Relaxed surfaces of CaZn2Rh3 (P6/mmm)

Miller indices refer to the conventional cell with roughly a = 5.3 Å, c = 4.0 Å. A slab's termination, or an adsorbate's site, needn't be the most stable one. Unless it was free, the lattice is the bulk crystal's, which may come from another functional.

A (10-10) slab (3 Ca, 9 Rh and 6 Zn atoms), relaxed in PBEsol with the first 6 atoms held:
18
Lattice="3.9916 0 0 0 5.3541 0 0 0 27.3848" pbc="T T F"
Rh 1.996 0 12.147
Ca 0 2.677 12.147
Zn 0 0 13.692
Rh 1.996 1.339 14.465
Rh 1.996 4.016 14.465
Zn 0 2.677 15.238
Rh 1.996 2.677 7.539
Ca 0 0 7.731
Zn 0 2.677 9.026
Rh 1.996 1.336 9.801
Rh 1.996 4.018 9.801
Zn 0 0 10.654
Ca 0 0 16.763
Rh 1.996 2.677 16.789
Zn 0 2.677 18.575
Rh 1.996 1.249 18.916
Rh 1.996 4.106 18.916
Zn 0 0 19.87

A (10-10) slab (6 Ca, 18 Rh and 12 Zn atoms), relaxed in PBEsol:
36
Lattice="6.6783 0 0 1.9067 6.4003 0 0 0 28.9304" pbc="T T F"
Rh 5.208 6.396 7.686
Ca 1.937 6.365 8.019
Zn 6.25 4.545 8.936
Zn 2.303 1.826 9.008
Rh 4.477 0.678 9.818
Rh 6.667 2.323 9.95
Rh 1.876 4.08 9.95
Rh 4.136 5.707 9.887
Zn 4.267 3.184 10.229
Zn 0.007 0.005 10.9
Rh 5.456 1.78 12.142
Rh 3.109 4.599 12.134
Ca 6.275 4.812 12.058
Ca 2.275 1.594 12.204
Zn 8.531 6.36 13.556
Zn 4.342 3.239 13.862
Rh 4.412 0.8 14.465
Rh 6.616 2.326 14.454
Rh 2.026 4 14.465
Rh 4.116 5.674 14.476
Zn 6.389 4.761 15.069
Zn 2.2 1.64 15.374
Ca 6.55 0.006 16.726
Rh 7.622 3.401 16.796
Rh 5.275 6.22 16.789
Ca 4.457 3.188 16.873
Zn 2.139 1.595 18.03
Zn 6.465 4.817 18.701
Rh 6.595 2.293 19.044
Rh 2.177 3.921 18.981
Rh 4.064 5.677 18.981
Rh 4.348 0.922 19.112
Zn 8.428 6.174 19.922
Zn 4.481 3.455 19.994
Ca 2.116 1.635 20.911
Rh 5.523 1.604 21.244

A (11-21) slab (10 Ca, 30 Rh and 20 Zn atoms), relaxed in PBEsol:
60
Lattice="6.6783 0 0 -0.4791 13.348 0 0 0 26.1366" pbc="T T F"
Rh 6.416 0.263 7.725
Zn -0.373 11.265 8.526
Zn 6.48 4.647 8.62
Zn 1.786 6.691 8.583
Zn 1.599 13.318 8.555
Rh 0.82 2.238 8.75
Rh 4.208 5.673 8.682
Rh 0.688 8.915 8.674
Rh 4.015 12.444 8.739
Ca 4.393 2.189 8.807
Ca 4.238 8.8 8.88
Rh 2.136 4.393 9.507
Rh 1.951 10.998 9.491
Rh 3.359 0.025 10.822
Rh 6.545 3.304 10.836
Rh 3.142 6.668 10.793
Zn 1.904 8.872 10.846
Rh 6.309 9.959 10.774
Zn 2.147 2.244 10.879
Zn 4.297 4.444 10.857
Zn 4.06 11.134 10.864
Ca -0.412 13.282 10.9
Ca -0.111 6.554 11.031
Rh 4.451 2.142 11.891
Rh 4.181 8.865 11.967
Rh 2.227 0.986 13.06
Zn 0.015 2.167 13.083
Ca 2.146 4.372 13.068
Rh 5.485 4.372 13.068
Zn 4.277 6.578 13.053
Rh 2.065 7.759 13.076
Zn -0.209 8.849 13.057
Ca 1.907 11.046 13.068
Rh 5.246 11.046 13.068
Zn 4.023 13.244 13.08
Rh -0.158 6.603 14.246
Rh -0.368 13.228 14.169
Ca 4.403 2.19 15.105
Ca 4.225 8.81 15.237
Rh 1.151 2.077 15.344
Zn -0.004 4.3 15.279
Rh 4.426 5.44 15.301
Zn 2.146 6.5 15.257
Rh 0.934 8.72 15.315
Zn -0.247 10.959 15.273
Zn 1.91 13.221 15.291
Rh 4.183 12.134 15.363
Rh 2.157 4.352 16.63
Rh 1.862 11.095 16.645
Ca -0.101 6.556 17.329
Ca -0.425 13.293 17.257
Rh 3.473 6.507 17.387
Rh -0.201 9.649 17.398
Rh 0.084 3.071 17.454
Zn 4.49 4.098 17.517
Rh 3.125 13.177 17.462
Zn 2.506 2.053 17.553
Zn 2.215 8.774 17.581
Zn 4.187 10.827 17.611
Rh 4.555 8.481 18.412

A (20-21) slab (12 Ca, 36 Rh and 24 Zn atoms), relaxed in PBEsol:
72
Lattice="9.6124 0 0 -2.9822 10.2846 0 0 0 27.0487" pbc="T T F"
Ca 0.053 0.001 7.919
Zn 1.872 8.886 8.106
Zn 3.222 3.729 8.206
Rh 0.89 3.006 8.544
Rh 5.559 2.901 8.643
Rh -0.512 8.256 8.596
Rh 6.46 0.515 8.65
Rh 4.747 5.692 8.696
Zn 6.701 7.299 8.717
Rh 4.288 8.179 8.657
Zn 8.032 2.498 8.829
Ca 3.512 0.968 9.634
Ca 1.971 6.188 9.785
Zn 6.767 4.728 9.875
Zn 5.076 9.872 10.343
Rh 0.203 1.419 10.444
Rh -1.189 6.56 10.408
Rh -0.463 4.069 10.482
Rh -2.117 9.126 10.462
Rh 2.683 9.152 10.506
Rh 4.317 4.012 10.575
Zn 1.912 3.279 10.788
Zn 0.289 8.515 10.941
Ca 5.307 7.033 11.504
Ca 6.655 2.012 11.589
Zn 1.881 0.49 12.091
Zn 0.26 5.698 12.324
Rh 7.477 4.956 12.401
Rh 3.484 2.406 12.538
Rh 2.647 4.916 12.571
Rh 1.952 7.552 12.582
Rh 1.305 10.135 12.567
Rh 6.137 10.145 12.573
Zn 3.711 9.376 12.776
Zn 5.079 4.32 12.944
Ca 0.347 2.831 13.433
Ca -1.173 8.079 13.616
Zn 3.708 6.59 14.104
Zn 5.076 1.534 14.273
Rh 2.65 0.765 14.476
Rh 7.482 0.775 14.481
Rh 6.835 3.358 14.466
Rh 6.14 5.994 14.477
Rh 5.303 8.504 14.511
Rh 1.31 5.954 14.648
Zn -1.086 5.212 14.725
Zn 0.275 0.135 14.957
Ca 3.48 3.877 15.545
Ca 2.132 8.898 15.459
Zn 8.498 2.395 16.108
Zn 6.875 7.631 16.26
Rh 6.104 1.758 16.543
Rh 4.47 6.898 16.474
Rh 1.291 1.784 16.586
Rh 0.363 4.35 16.641
Rh -0.363 6.841 16.567
Rh -1.029 9.491 16.605
Zn 3.711 1.038 16.705
Zn 2.02 6.182 17.174
Ca 6.815 4.722 17.264
Ca 5.275 9.942 17.415
Zn 0.755 8.412 18.22
Zn 2.086 3.611 18.332
Rh 5.309 0.111 18.398
Rh 4.499 2.731 18.392
Rh 4.04 5.218 18.353
Rh 3.228 8.009 18.406
Rh -0.313 2.654 18.453
Rh -1.715 7.904 18.505
Zn 5.565 7.181 18.843
Zn 6.915 2.023 18.942
Ca 2.104 0.624 19.129

A (30-31) slab (16 Ca, 48 Rh and 32 Zn atoms), relaxed in PBEsol:
96
Lattice="10.7082 0 0 2.6771 12.8412 0 0 0 26.5506" pbc="T T F"
Rh 10.726 11.16 7.695
Zn 10.704 8.579 8.09
Zn 2.631 4.242 8.166
Zn 8.083 4.159 8.284
Rh 9.407 6.33 8.338
Rh 4.101 6.3 8.359
Rh 6.648 6.26 8.374
Zn 5.389 8.503 8.388
Ca 5.476 0.085 8.513
Ca 10.547 0.217 8.489
Rh 11.915 6.323 8.47
Rh 8.017 1.788 8.954
Rh 2.666 1.913 8.99
Zn 7.995 8.091 9.408
Zn 2.702 8.052 9.482
Rh 9.32 10.212 9.546
Zn 5.311 12.288 9.527
Rh 12.102 10.196 9.555
Rh 4.038 10.175 9.71
Rh 6.678 10.219 9.729
Ca 5.343 3.923 9.816
Ca 10.746 4.01 9.943
Zn 10.716 12.259 9.903
Rh 2.761 5.582 10.393
Rh 8.03 5.663 10.448
Rh 4.023 0.991 11.031
Rh 1.31 1.062 11.026
Zn 8.025 3.23 10.998
Rh 6.66 1.108 11.121
Rh 9.379 1.107 11.145
Ca 10.66 7.659 11.053
Zn 2.627 11.74 11.12
Zn 2.721 3.167 11.161
Ca 5.378 7.396 11.176
Zn 8.127 11.697 11.201
Rh 7.962 9.239 11.768
Rh 2.755 9.317 11.794
Zn 2.588 6.92 12.491
Ca 5.352 11.248 12.478
Zn 5.249 2.63 12.567
Rh 1.388 4.715 12.642
Rh 6.735 4.686 12.623
Rh 9.321 4.658 12.643
Zn 8.073 6.853 12.646
Zn 10.767 2.587 12.654
Rh 3.961 4.792 12.663
Ca 10.76 11.182 12.694
Rh 0.053 0.158 13.267
Rh 5.301 0.216 13.284
Ca 7.979 2.033 13.857
Zn 10.667 6.362 13.905
Rh 4.07 8.423 13.887
Rh 6.643 8.499 13.909
Rh 12.004 8.529 13.927
Rh 9.418 8.557 13.908
Zn 7.973 10.627 13.896
Zn 2.782 10.584 13.984
Ca 2.679 1.967 14.072
Zn 5.443 6.295 14.06
Rh 5.276 3.898 14.756
Rh 10.777 3.975 14.782
Zn 10.612 1.518 15.35
Zn 5.404 1.475 15.43
Ca 2.653 5.818 15.374
Zn 5.31 10.048 15.389
Rh 9.36 12.108 15.406
Rh 12.079 12.107 15.43
Ca 8.08 5.556 15.497
Rh 4.008 12.223 15.519
Rh 6.721 12.153 15.525
Zn 10.714 9.985 15.552
Rh 10.71 7.552 16.103
Rh 5.27 7.633 16.157
Zn 8.024 0.956 16.648
Ca 7.994 9.205 16.608
Ca 2.689 9.292 16.734
Rh 1.354 2.996 16.822
Rh 3.994 3.04 16.841
Zn 2.72 0.927 17.023
Rh 6.638 3.019 16.996
Rh 9.42 3.003 17.004
Zn 10.744 5.124 17.142
Zn 5.329 5.163 17.069
Rh 5.365 11.302 17.561
Rh 10.722 11.427 17.596
Ca 10.586 0.288 18.037
Ca 5.516 0.157 18.062
Rh 6.824 6.892 18.08
Zn 2.642 4.712 18.163
Rh 3.93 6.915 18.192
Rh 9.332 6.885 18.212
Rh 12.092 6.955 18.177
Zn 10.657 9.056 18.266
Zn 5.4 8.973 18.385
Zn 8.036 4.636 18.46
Rh 8.013 2.054 18.856

A (21-32) slab (16 Ca, 48 Rh and 32 Zn atoms), relaxed in PBEsol:
96
Lattice="6.6783 0 0 -2.8648 22.5356 0 0 0 25.5551" pbc="T T F"
Rh 2.841 20.656 7.624
Zn -0.168 11.781 7.847
Zn 4.648 0.321 8.048
Ca -0.771 20.937 7.993
Rh 4.18 12.769 8.151
Rh 2.263 1.438 8.322
Rh 0.035 6.816 8.341
Zn 1.871 13.691 8.326
Rh 1.776 18.428 8.326
Zn -0.006 2.471 8.415
Rh 0.933 16.085 8.809
Ca 3.867 16.144 8.962
Rh 5.591 4.743 9.092
Ca 2.095 4.769 9.119
Zn 4.363 7.017 9.188
Rh -0.459 13.832 9.248
Zn -0.465 18.148 9.281
Rh 4.361 2.458 9.372
Zn -0.369 9.014 9.469
Rh 3.943 19.251 9.487
Rh 1.934 7.768 9.605
Zn 1.703 20.448 9.789
Rh 5.207 11.253 9.936
Rh 3.276 0.028 10.218
Ca 1.718 11.284 10.334
Ca 6.545 0.197 10.426
Zn 4.012 13.438 10.498
Rh 4.002 9.067 10.592
Zn 2.202 2.21 10.711
Rh 1.794 14.644 10.712
Rh -0.065 3.294 10.886
Zn -0.469 15.746 10.878
Rh -0.577 20.148 10.872
Zn 4.314 4.232 11.235
Rh 3.16 6.47 11.446
Rh -1.769 17.841 11.435
Ca -0.325 6.547 11.535
Ca 1.664 17.889 11.491
Zn 1.9 8.621 11.932
Zn 3.805 20.076 11.887
Rh -0.424 9.665 11.98
Rh 3.998 15.415 12.049
Rh 1.994 4.226 12.196
Zn 4.124 10.977 12.241
Rh 1.531 21.151 12.196
Zn -0.77 22.131 12.407
Rh 2.786 13.087 12.649
Ca -0.442 13.175 12.59
Rh 1.028 1.817 12.907
Ca 4.255 1.729 12.965
Zn 1.719 15.308 13.148
Zn -0.31 3.927 13.314
Rh 1.819 10.677 13.359
Rh -0.582 16.288 13.359
Rh 3.628 22.024 13.506
Rh 4.237 5.238 13.575
Zn 1.913 6.282 13.623
Zn 3.822 17.362 13.668
Ca 4.138 8.356 14.02
Rh 0.654 8.433 14.109
Ca -0.715 19.55 14.064
Rh 2.717 19.597 14.12
Zn -0.5 10.672 14.32
Rh 3.878 11.61 14.669
Rh 1.526 17.291 14.683
Zn 1.417 21.693 14.677
Rh 2.02 0.259 14.843
Zn 1.612 12.693 14.844
Rh -0.188 5.837 14.963
Zn 6.479 1.465 15.057
Ca 3.947 14.706 15.129
Ca 2.095 3.619 15.221
Rh 0.538 14.875 15.337
Rh 5.285 3.651 15.619
Zn -0.754 16.991 15.766
Rh 1.879 7.135 15.95
Zn 4.182 5.889 16.086
Rh 3.684 18.188 16.068
Rh -0.548 12.445 16.183
Rh 4.272 1.071 16.307
Zn 1.414 19.291 16.275
Zn -0.549 7.886 16.367
Ca 1.718 10.134 16.436
Rh 4.901 10.16 16.463
Ca 3.76 21.295 16.593
Rh 0.016 21.354 16.746
Zn 3.819 12.432 17.14
Zn 1.943 1.212 17.229
Rh 3.779 8.087 17.214
Rh 1.551 13.465 17.233
Rh -0.827 19.011 17.229
Rh 6.312 2.134 17.404
Zn -0.834 14.582 17.507
Ca 1.72 16.502 17.562
Zn 3.982 3.122 17.708
Rh -1.892 16.783 17.931

A (21-31) slab (14 Ca, 42 Rh and 28 Zn atoms), relaxed in PBEsol:
84
Lattice="9.6124 0 0 -3.6479 12.8488 0 0 0 26.2528" pbc="T T F"
Rh -0.328 2.393 7.688
Zn 7.677 4.234 7.813
Zn 5.938 10.702 7.861
Rh 3.585 11.156 8.344
Rh 0.448 4.816 8.4
Rh 5.365 4.768 8.364
Rh -1.352 11.329 8.456
Ca 6.551 1.423 8.575
Ca 4.501 7.898 8.576
Zn 1.123 11.628 8.746
Zn 2.898 5.186 8.774
Zn 1.609 2.716 9.202
Rh 1.227 7.051 9.227
Zn -0.263 9.163 9.162
Rh 3.102 0.657 9.276
Rh 4.016 3.12 9.752
Rh 2.169 9.558 9.789
Rh -2.645 9.717 9.941
Ca 0.114 0.062 10.012
Rh -0.845 3.28 10.017
Ca -1.698 6.38 10.046
Zn 4.53 10.224 10.445
Zn 6.34 3.792 10.462
Rh 4.669 5.674 10.653
Rh 2.847 12.082 10.657
Zn 4.8 1.091 11.023
Zn 2.933 7.493 11.031
Rh 0.513 8.031 11.425
Rh 2.386 1.696 11.497
Rh 5.382 8.066 11.453
Ca -0.231 11.253 11.523
Rh 7.184 1.68 11.587
Ca 1.57 4.802 11.551
Zn -0.013 2.232 12.104
Zn -1.845 8.644 12.06
Rh 6.176 10.569 12.286
Rh 7.925 4.093 12.382
Zn 6.281 5.985 12.631
Zn 4.465 12.398 12.603
Rh 0.912 0.134 13.126
Rh 5.718 0.134 13.126
Ca 4.753 3.364 13.124
Rh -0.912 6.559 13.126
Rh 3.894 6.559 13.126
Ca 3.035 9.754 13.129
Zn 3.323 0.719 13.65
Zn 1.508 7.133 13.621
Rh -0.137 9.025 13.871
Rh 1.613 2.548 13.966
Zn -1.811 10.885 14.149
Zn 0.021 4.474 14.193
Ca 8.019 1.864 14.73
Ca 6.218 8.315 14.702
Rh 0.605 11.438 14.665
Rh 2.406 5.051 14.8
Rh 7.276 5.086 14.828
Rh 5.403 11.421 14.756
Zn 4.855 5.624 15.222
Zn 2.988 12.027 15.23
Rh 4.941 1.035 15.596
Rh 3.119 7.444 15.6
Zn 3.259 2.893 15.808
Zn 1.448 9.326 15.791
Ca 1.71 0.207 16.241
Ca -0.126 6.738 16.207
Rh -0.979 9.837 16.236
Rh 0.821 3.4 16.311
Rh 5.619 3.559 16.464
Rh 3.772 9.998 16.501
Rh 6.562 6.066 17.026
Rh 4.687 12.461 16.977
Zn 8.052 3.954 17.091
Zn 6.179 10.401 17.05
Zn 6.666 1.49 17.507
Zn 4.891 7.932 17.479
Ca 3.288 5.219 17.676
Ca 1.237 11.695 17.677
Rh -0.472 1.789 17.797
Rh 4.203 1.961 17.909
Rh -2.272 8.302 17.853
Rh 2.423 8.35 17.889
Zn 1.85 2.415 18.392
Zn 0.111 8.883 18.44
Rh -1.496 10.724 18.565

A (10-11) slab (10 Ca, 30 Rh and 20 Zn atoms), relaxed in PBEsol:
60
Lattice="5.3541 0 0 0 12.2365 0 0 0 30.1455" pbc="T T F"
Rh 2.677 10.823 7.586
Zn 0 7.417 7.958
Zn 2.677 0.994 8.071
Rh 1.269 9.306 8.986
Rh 4.085 9.306 8.986
Rh 1.279 2.875 9.066
Rh 4.075 2.875 9.066
Ca 0 0.061 9.273
Ca 2.677 6.585 9.471
Zn 0 4.91 9.896
Zn 2.677 11.095 10.059
Rh 0 7.381 10.451
Rh 2.677 1.319 10.602
Zn 2.677 3.829 10.932
Zn 0 9.841 11.093
Ca 0 2.585 12.043
Rh 1.284 5.607 12.048
Rh 4.07 5.607 12.048
Rh 1.359 11.739 12.113
Rh 3.995 11.739 12.113
Ca 2.677 8.887 12.227
Zn 0 7.58 13.001
Zn 2.677 1.417 13.082
Rh 2.677 3.906 13.505
Rh 0 10.04 13.602
Zn 2.677 6.39 14.008
Zn 0 0.264 14.108
Ca 0 5.166 14.983
Rh 1.339 2.149 15.073
Rh 4.016 2.149 15.073
Rh 1.339 8.267 15.073
Rh 4.016 8.267 15.073
Ca 2.677 11.369 15.162
Zn 2.677 4.035 16.038
Zn 0 10.145 16.138
Rh 2.677 6.495 16.543
Rh 0 0.393 16.641
Zn 0 2.882 17.064
Zn 2.677 8.955 17.145
Ca 0 7.648 17.919
Rh 1.318 4.796 18.033
Rh 4.036 4.796 18.033
Ca 2.677 1.713 18.103
Rh 1.393 10.928 18.097
Rh 3.961 10.928 18.097
Zn 2.677 6.694 19.053
Zn 0 0.47 19.214
Rh 0 2.98 19.544
Rh 2.677 9.154 19.694
Zn 0 5.44 20.086
Zn 2.677 11.625 20.25
Ca 0 9.95 20.675
Ca 2.677 4.238 20.873
Rh 1.398 1.423 21.079
Rh 3.956 1.423 21.079
Rh 1.408 7.229 21.16
Rh 3.946 7.229 21.16
Zn 0 3.305 22.075
Zn 2.677 9.118 22.187
Rh 0 5.712 22.56

A (11-20) slab (10 Ca, 30 Rh and 20 Zn atoms), relaxed in PBEsol with the first 16 atoms held:
60
Lattice="7.9832 0 0 3.9916 9.2736 0 0 0 28.4053" pbc="T T F"
Rh 1.996 2.318 12.864
Rh 5.987 2.318 12.864
Rh 5.987 6.955 12.864
Rh 9.979 6.955 12.864
Rh 1.996 0 14.203
Rh 5.987 0 14.203
Zn 3.992 1.546 14.203
Zn 7.983 1.546 14.203
Ca 3.992 4.637 14.203
Ca 7.983 4.637 14.203
Zn 3.992 7.728 14.203
Zn 7.983 7.728 14.203
Rh 1.996 2.318 15.541
Rh 5.987 2.318 15.541
Rh 5.987 6.955 15.541
Rh 9.979 6.955 15.541
Rh 5.987 2.354 7.683
Rh 5.987 6.934 7.684
Zn 3.893 1.483 8.708
Zn 8.082 1.483 8.708
Zn 3.895 7.788 8.72
Zn 8.08 7.788 8.72
Rh 5.987 0.098 9.045
Ca 4.175 4.631 9.001
Ca 7.799 4.631 9.001
Rh 5.987 9.176 9.065
Rh 1.996 2.302 10.136
Rh 5.987 2.394 10.178
Rh 5.987 6.859 10.171
Rh 9.979 6.993 10.161
Ca 3.994 -0.001 11.508
Ca 7.981 -0.001 11.508
Zn 3.983 3.06 11.522
Zn 7.992 3.06 11.522
Rh 1.996 4.629 11.547
Zn 3.982 6.204 11.524
Zn 7.993 6.204 11.524
Rh 5.987 4.636 11.707
Rh 1.996 4.629 16.751
Rh 5.987 4.65 16.756
Ca 0.098 0.003 16.884
Ca 3.894 0.003 16.884
Zn 3.986 3.057 16.876
Zn 7.989 3.057 16.876
Zn 3.996 6.219 16.877
Zn 7.979 6.219 16.877
Rh 5.987 2.372 18.236
Rh 9.979 6.913 18.235
Rh 1.996 2.445 18.309
Rh 5.987 6.847 18.3
Rh 5.987 0.006 19.098
Ca 3.991 4.642 19.383
Ca 7.983 4.642 19.383
Rh 1.996 0.004 19.532
Zn 4.079 1.489 19.668
Zn 7.896 1.489 19.668
Zn 3.904 7.797 19.669
Zn 8.071 7.797 19.669
Rh 1.996 2.25 20.775
Rh 5.987 7.018 20.764

A (21-30) slab (12 Ca, 36 Rh and 24 Zn atoms), relaxed in PBEsol with the first 28 atoms held:
72
Lattice="7.9832 0 0 0 14.1657 0 0 0 25.5353" pbc="T T F"
Ca 0 5.059 11.015
Ca 3.992 5.059 11.015
Rh 1.996 12.142 11.015
Rh 5.987 12.142 11.015
Zn 0 2.024 11.599
Zn 3.992 2.024 11.599
Rh 1.996 0.506 11.891
Rh 5.987 0.506 11.891
Rh 1.996 7.589 11.891
Rh 5.987 7.589 11.891
Zn 0 13.154 12.183
Zn 3.992 13.154 12.183
Rh 1.996 3.035 12.768
Rh 5.987 3.035 12.768
Ca 0 10.118 12.768
Ca 3.992 10.118 12.768
Zn 0 7.083 13.352
Zn 3.992 7.083 13.352
Rh 1.996 5.565 13.644
Rh 5.987 5.565 13.644
Rh 1.996 12.648 13.644
Rh 5.987 12.648 13.644
Zn 0 4.047 13.936
Zn 3.992 4.047 13.936
Ca 0 1.012 14.52
Ca 3.992 1.012 14.52
Rh 1.996 8.095 14.52
Rh 5.987 8.095 14.52
Rh 5.96 1.924 7.764
Ca 4.108 9.074 7.888
Zn 4 5.866 8.054
Zn 7.966 6.188 8.19
Rh 6.07 4.505 8.41
Rh 2.109 11.688 8.475
Rh 5.876 11.743 8.468
Zn 0.077 2.961 8.58
Zn 3.921 3.116 8.562
Rh 1.917 4.62 8.585
Rh 2.112 7.026 9.345
Rh 5.867 6.962 9.343
Ca 4.076 0.018 9.356
Ca 7.821 14.127 9.374
Zn 7.978 11.056 9.624
Zn 3.995 11.176 9.933
Rh 2.028 9.604 10.002
Rh 2.009 2.56 10.137
Rh 5.968 9.626 10.105
Rh 5.979 2.629 10.182
Zn 7.975 8.116 10.228
Zn 3.996 8.133 10.572
Zn 0.004 12.104 14.963
Zn 3.983 12.12 15.307
Rh 1.987 3.442 15.353
Rh 6 3.511 15.398
Rh 1.976 10.61 15.431
Rh 6.02 10.632 15.533
Zn 0.004 9.061 15.602
Zn 3.987 9.18 15.912
Ca 0.085 6.053 16.179
Ca 3.829 6.109 16.162
Rh 6.103 13.211 16.19
Rh 1.875 13.275 16.192
Rh 5.908 1.451 16.95
Zn 7.912 2.955 16.973
Zn 4.069 3.11 16.955
Rh 2.078 1.566 17.125
Rh 1.885 8.494 17.068
Rh 6.1 8.549 17.06
Zn 3.974 14.049 17.345
Zn 0.008 0.205 17.481
Ca 0.117 11.163 17.648
Rh 1.969 4.147 17.771
